Relaxed crystal structures

CdIn2O4 (Fd-3m), relaxed in r2SCAN+U:
{"group": "Fd-3m", "origin": 2, "cell": {"a": 9.201}, "sites": [["Cd", "8a", 0.125, 0.125, 0.125], ["In", "16d", 0.5, 0.5, 0.5], ["O", "32e", 0.2631, 0.2631, 0.2631]]}

Ag2WO4 (Fd-3m), relaxed in r2SCAN+U:
{"group": "Fd-3m", "origin": 2, "cell": {"a": 9.351}, "sites": [["W", "8a", 0.125, 0.125, 0.125], ["Ag", "16d", 0.5, 0.5, 0.5], ["O", "32e", 0.2353, 0.2353, 0.2353]]}

Y2CdO4 (Fd-3m), relaxed in r2SCAN+U:
{"group": "Fd-3m", "origin": 2, "cell": {"a": 9.526}, "sites": [["Cd", "8a", 0.125, 0.125, 0.125], ["Y", "16d", 0.5, 0.5, 0.5], ["O", "32e", 0.262, 0.262, 0.262]]}

Hg2WO4 (C2/c), relaxed in r2SCAN+U:
{"group": "C2/c", "cell": {"a": 16.17, "b": 5.776, "c": 5.117, "beta": 103.57}, "sites": [["Hg", "8f", 0.1718, 0.2529, 0.8731], ["W", "4e", 0, 0.19, 0.25], ["O", "8f", 0.0628, 0.0984, 0.6045], ["O", "8f", 0.0805, 0.3757, 0.1924]]}

Hg2WO4 (Pc), relaxed in r2SCAN+U:
{"group": "Pc", "cell": {"a": 7.35, "b": 5.455, "c": 5.539, "beta": 89.43}, "sites": [["W", "2a", 0, 0.2544, 0.05], ["Hg", "2a", 0.4069, 0.28, 0.2962], ["Hg", "2a", 0.6152, 0.2273, 0.6585], ["O", "2a", 0.2507, 0.2937, -0.0227], ["O", "2a", 0.7509, 0.2007, 0.9877], ["O", "2a", 0.9733, 0.5206, 0.2373], ["O", "2a", 0.0237, 0.9708, 0.7807]]}

Hg2GeO4 (Fddd), relaxed in r2SCAN+U:
{"group": "Fddd", "origin": 2, "cell": {"a": 6.686, "b": 11.49, "c": 10.811}, "sites": [["Ge", "8a", 0.125, 0.125, 0.125], ["Hg", "16g", 0.125, 0.125, 0.4481], ["O", "32h", -0.0191, 0.0411, 0.228]]}

Cu2WO4 (I41/a), relaxed in r2SCAN+U:
{"group": "I4_1/a", "origin": 2, "cell": {"a": 11.555, "c": 5.014}, "sites": [["W", "4a", 0, 0.25, 0.125], ["Cu", "8d", 0, 0, 0.5], ["O", "16f", 0.0378, 0.1298, 0.329]]}

Hg2GeO4 (I41/a), relaxed in r2SCAN+U:
{"group": "I4_1/a", "origin": 2, "cell": {"a": 11.188, "c": 4.121}, "sites": [["Ge", "4a", 0, 0.25, 0.125], ["Hg", "8d", 0, 0, 0.5], ["O", "16f", 0.088, 0.1451, 0.3367]]}

Hg2SiO4 (I41/a), relaxed in r2SCAN+U:
{"group": "I4_1/a", "origin": 2, "cell": {"a": 10.662, "c": 4.368}, "sites": [["Si", "4a", 0, 0.25, 0.125], ["Hg", "8d", 0, 0, 0.5], ["O", "16f", 0.085, 0.1509, 0.3222]]}

Sn2SiO4 (C2/c), relaxed in r2SCAN+U:
{"group": "C2/c", "cell": {"a": 7.447, "b": 8.036, "c": 9.567, "beta": 110.92}, "sites": [["Si", "4e", 0, 0.0483, 0.25], ["Sn", "8f", 0.0633, 0.7269, 0.0634], ["O", "8f", 0.8601, 0.1693, 0.1158], ["O", "8f", 0.1371, 0.943, 0.185]]}

Sn2SiO4 (C2/c), relaxed in r2SCAN+U:
{"group": "C2/c", "cell": {"a": 7.826, "b": 6.972, "c": 9.707, "beta": 110.68}, "sites": [["Si", "4e", 0, 1.0295, 0.25], ["Sn", "8f", 0.3046, 0.9652, 0.089], ["O", "8f", 0.8883, 0.1687, 0.1087], ["O", "8f", 0.141, 0.8982, 0.2045]]}

Hg2MoO4 (C2/c), relaxed in r2SCAN+U:
{"group": "C2/c", "cell": {"a": 8.784, "b": 11.766, "c": 4.925, "beta": 115.28}, "sites": [["Hg", "8f", 0.3577, 0.109, 0.02], ["Mo", "4e", 0, 0.1006, 0.25], ["O", "8f", 0.1351, 0.0482, 0.6444], ["O", "8f", 0.1408, 0.1923, 0.1974]]}
